Relaxed structures: Fm-3m TiN(100) on Fd-3m Si(110)

9 cells of TiN(100) on 4 of Si(110), with [013] along [1-1-2]; the film is strained by +4.8% and −1.2% in the plane and −0.4% along its normal. The learned potential PET-MAD placed the film on the substrate, for up to three pairs of terminations. DFT then relaxed up to 6 Å on each side of the interface, with the rest of the substrate held and the rest of the film rigid, and the same atoms of each slab alone.

The interface (8 H, 54 N, 96 Si and 54 Ti atoms), relaxed in r2SCAN+rVV10:
212
Lattice="3.8403 5.431 0 -11.5209 5.431 0 0 0 50.4" pbc="T T F"
H -3.832 2.223 7.561
H 0.008 2.223 7.561
H -9.589 4.58 7.561
H -5.749 4.58 7.561
H -1.909 4.58 7.561
H 1.932 4.58 7.561
H -7.673 7.654 7.561
H -3.832 7.654 7.561
Si 0.008 1.355 8.778
Si -9.593 5.451 8.777
Si -5.753 5.451 8.777
Si -1.913 5.451 8.777
Si 1.927 5.451 8.777
Si -7.672 6.786 8.778
Si -3.832 6.786 8.778
Si 0.008 6.786 8.778
Si -3.834 2.723 10.677
Si 0.006 2.723 10.677
Si -5.754 4.077 10.676
Si -1.913 4.077 10.676
Si 1.927 4.077 10.676
Si -7.675 8.154 10.677
Si -3.834 8.154 10.677
Si -5.754 9.508 10.676
Si 0.004 1.359 12.59
Si -9.598 5.435 12.591
Si -5.758 5.435 12.591
Si -1.918 5.435 12.591
Si 1.922 5.435 12.591
Si -7.677 6.79 12.59
Si -3.836 6.79 12.59
Si 0.004 6.79 12.59
Si -3.84 2.715 14.504
Si 0 2.716 14.504
Si -5.76 4.073 14.504
Si -1.92 4.073 14.504
Si 1.92 4.073 14.504
Si -7.681 8.146 14.504
Si -3.84 8.146 14.504
Si -5.76 9.504 14.504
Si 0 1.358 16.424
Si -9.601 5.431 16.424
Si -5.76 5.431 16.424
Si -1.92 5.431 16.424
Si 1.92 5.431 16.424
Si -7.681 6.789 16.424
Si -3.84 6.789 16.424
Si 0 6.789 16.424
Si -3.84 2.715 18.345
Si 0 2.716 18.345
Si -5.76 4.073 18.345
Si -1.92 4.073 18.345
Si 1.92 4.073 18.345
Si -7.681 8.146 18.345
Si -3.84 8.146 18.345
Si -5.76 9.504 18.345
Si 0 1.358 20.265
Si -9.601 5.431 20.265
Si -5.76 5.431 20.265
Si -1.92 5.431 20.265
Si 1.92 5.431 20.265
Si -7.681 6.789 20.265
Si -3.84 6.789 20.265
Si 0 6.789 20.265
Si -3.84 2.715 22.185
Si 0 2.716 22.185
Si -5.76 4.073 22.185
Si -1.92 4.073 22.185
Si 1.92 4.073 22.185
Si -7.681 8.146 22.185
Si -3.84 8.146 22.185
Si -5.76 9.504 22.185
Si 0 1.358 24.105
Si -9.601 5.431 24.105
Si -5.76 5.431 24.105
Si -1.92 5.431 24.105
Si 1.92 5.431 24.105
Si -7.681 6.789 24.105
Si -3.84 6.789 24.105
Si 0 6.789 24.105
Si 0.003 2.729 26.029
Si -5.783 4.051 26.028
Si -1.916 4.085 26.035
Si 1.932 4.067 26.012
Si -7.657 8.141 26.027
Si -3.87 8.138 26.013
Si -5.762 9.523 26.023
Si -3.846 2.725 26.077
Si -9.577 5.481 27.922
Si -1.947 5.501 27.929
Si 1.93 5.465 27.893
Si -3.929 6.736 27.894
Si 0.014 1.372 27.951
Si -5.793 5.328 27.999
Si -7.646 6.797 27.955
Si 0.018 6.807 28.045
Si 0.078 2.849 29.762
Si -5.877 3.829 29.844
Si -1.855 4.15 29.807
Si 1.998 4.218 29.842
Si -7.661 8.181 29.842
Si -5.761 9.587 29.82
Si -4.013 7.979 29.851
Si -3.724 2.636 30.115
N -3.517 1.925 31.797
Ti -7.793 4.364 32.074
Ti -1.631 3.087 32.152
Ti 1.728 5.442 32.231
N -0.483 1.243 32.311
Ti 1.207 2.528 32.266
Ti -4.905 3.97 32.328
N -3.176 5.069 32.316
N -6.096 5.676 32.338
Ti -1.417 6.089 32.289
N -9.034 6.198 32.334
Ti -4.359 6.885 32.286
Ti -7.351 7.346 32.338
Ti -6.829 10.38 32.323
N -0.046 4.353 32.359
N -2.606 7.973 32.387
N -5.624 8.579 32.428
N -8.578 9.179 32.426
N -1.802 3.146 34.292
N -7.76 4.384 34.341
N 1.621 5.568 34.347
N -1.351 6.18 34.305
Ti -0.509 1.341 34.374
Ti -3.472 1.937 34.395
N 1.194 2.548 34.353
N -4.782 3.784 34.361
Ti -0.092 4.35 34.362
Ti -3.089 5.01 34.367
Ti -6.074 5.595 34.421
Ti -9.028 6.167 34.419
N -4.347 6.806 34.388
N -7.338 7.4 34.414
Ti -2.654 8.021 34.379
Ti -5.6 8.588 34.416
Ti -8.635 9.227 34.414
N -6.896 10.399 34.375
Ti -1.354 6.166 36.435
N -0.518 1.357 36.496
N -3.5 1.963 36.473
Ti 1.19 2.559 36.487
Ti -1.786 3.153 36.462
Ti -4.777 3.785 36.458
Ti -7.768 4.389 36.507
N -0.083 4.368 36.494
N -3.069 4.973 36.494
N -6.054 5.585 36.517
Ti 1.607 5.595 36.465
N -9.045 6.186 36.516
Ti -4.346 6.799 36.496
Ti -7.329 7.373 36.491
N -2.638 7.999 36.504
N -5.628 8.604 36.522
N -8.616 9.193 36.523
Ti -6.908 10.415 36.481
Ti -0.511 1.359 38.604
Ti -3.498 1.963 38.604
N 1.198 2.563 38.578
N -1.789 3.167 38.578
N -4.776 3.77 38.578
N -7.763 4.374 38.578
Ti -0.084 4.377 38.604
Ti -3.071 4.98 38.604
Ti -6.058 5.583 38.604
N 1.625 5.581 38.578
Ti -9.045 6.187 38.604
N -1.362 6.184 38.578
N -4.349 6.788 38.578
N -7.336 7.391 38.578
Ti -2.645 7.997 38.604
Ti -5.631 8.601 38.604
Ti -8.618 9.204 38.604
N -6.909 10.408 38.578
N -0.509 1.356 40.697
N -3.496 1.959 40.697
Ti 1.197 2.562 40.676
Ti -1.79 3.166 40.676
Ti -4.777 3.769 40.676
Ti -7.764 4.373 40.676
N -0.082 4.373 40.697
N -3.069 4.976 40.697
N -6.056 5.58 40.697
Ti 1.623 5.58 40.676
N -9.043 6.183 40.697
Ti -1.364 6.183 40.676
Ti -4.35 6.786 40.676
Ti -7.337 7.39 40.676
N -2.643 7.994 40.697
N -5.629 8.597 40.697
N -8.616 9.2 40.697
Ti -6.911 10.407 40.676
Ti -0.509 1.355 42.662
Ti -3.495 1.958 42.662
Ti -0.082 4.372 42.662
Ti -3.069 4.976 42.662
Ti -6.056 5.579 42.662
Ti -9.043 6.183 42.662
Ti -2.642 7.993 42.662
Ti -5.629 8.596 42.662
Ti -8.616 9.2 42.662
N 1.198 2.563 42.83
N -1.788 3.167 42.83
N -4.775 3.77 42.83
N -7.762 4.374 42.83
N 1.625 5.581 42.83
N -1.362 6.184 42.83
N -4.349 6.787 42.83
N -7.336 7.391 42.83
N -6.909 10.408 42.83

The strained slab of Fm-3m TiN(100) alone (54 N and 54 Ti atoms), relaxed in r2SCAN+rVV10:
108
Lattice="3.8403 5.431 0 -11.5209 5.431 0 0 0 24" pbc="T T F"
N -0.512 1.371 6.712
N -3.499 1.975 6.712
N -0.086 4.388 6.712
N -3.072 4.992 6.712
N -6.059 5.595 6.712
N -9.046 6.199 6.712
N -2.646 8.009 6.712
N -5.633 8.613 6.712
N -8.62 9.216 6.712
Ti 1.195 2.578 6.875
Ti -1.792 3.181 6.875
Ti -4.779 3.785 6.875
Ti -7.766 4.388 6.875
Ti 1.622 5.595 6.875
Ti -1.365 6.198 6.875
Ti -4.352 6.802 6.875
Ti -7.339 7.405 6.875
Ti -6.912 10.422 6.875
N 1.195 2.578 8.838
N -1.792 3.182 8.838
N -4.779 3.785 8.838
N -7.766 4.388 8.838
N 1.621 5.595 8.838
N -1.366 6.199 8.838
N -4.352 6.802 8.838
N -7.339 7.406 8.838
N -6.913 10.423 8.838
Ti -0.512 1.371 8.871
Ti -3.499 1.975 8.871
Ti -0.085 4.389 8.871
Ti -3.072 4.992 8.871
Ti -6.059 5.596 8.871
Ti -9.046 6.199 8.871
Ti -2.646 8.009 8.871
Ti -5.632 8.613 8.871
Ti -8.619 9.216 8.871
Ti 1.195 2.579 10.925
Ti -1.792 3.182 10.925
Ti -4.779 3.785 10.925
Ti -7.766 4.389 10.925
Ti 1.621 5.596 10.925
Ti -1.365 6.199 10.925
Ti -4.352 6.803 10.925
Ti -7.339 7.406 10.925
Ti -6.913 10.423 10.925
N -0.512 1.371 10.974
N -3.499 1.975 10.974
N -0.085 4.389 10.974
N -3.072 4.992 10.974
N -6.059 5.596 10.974
N -9.046 6.199 10.974
N -2.645 8.009 10.974
N -5.632 8.613 10.974
N -8.619 9.216 10.974
N 1.196 2.577 13.037
N -1.791 3.181 13.037
N -4.778 3.784 13.037
N -7.765 4.388 13.037
N 1.623 5.595 13.037
N -1.364 6.198 13.037
N -4.351 6.801 13.037
N -7.338 7.405 13.037
N -6.911 10.422 13.037
Ti -0.513 1.373 13.062
Ti -3.5 1.977 13.062
Ti -0.086 4.39 13.062
Ti -3.073 4.994 13.062
Ti -6.06 5.597 13.062
Ti -9.047 6.201 13.062
Ti -2.647 8.011 13.062
Ti -5.633 8.614 13.062
Ti -8.62 9.218 13.062
Ti 1.195 2.576 15.134
Ti -1.792 3.179 15.134
Ti -4.779 3.783 15.134
Ti -7.766 4.386 15.134
Ti 1.621 5.593 15.134
Ti -1.366 6.197 15.134
Ti -4.352 6.8 15.134
Ti -7.339 7.404 15.134
Ti -6.913 10.421 15.134
N -0.511 1.369 15.155
N -3.498 1.973 15.155
N -0.084 4.387 15.155
N -3.071 4.99 15.155
N -6.058 5.593 15.155
N -9.045 6.197 15.155
N -2.645 8.007 15.155
N -5.631 8.611 15.155
N -8.618 9.214 15.155
Ti -0.51 1.369 17.121
Ti -3.497 1.972 17.121
Ti -0.084 4.386 17.121
Ti -3.071 4.989 17.121
Ti -6.058 5.593 17.121
Ti -9.045 6.196 17.121
Ti -2.644 8.007 17.121
Ti -5.631 8.61 17.121
Ti -8.618 9.213 17.121
N 1.196 2.577 17.289
N -1.79 3.181 17.289
N -4.777 3.784 17.289
N -7.764 4.388 17.289
N 1.623 5.594 17.289
N -1.364 6.198 17.289
N -4.351 6.801 17.289
N -7.338 7.405 17.289
N -6.911 10.422 17.289
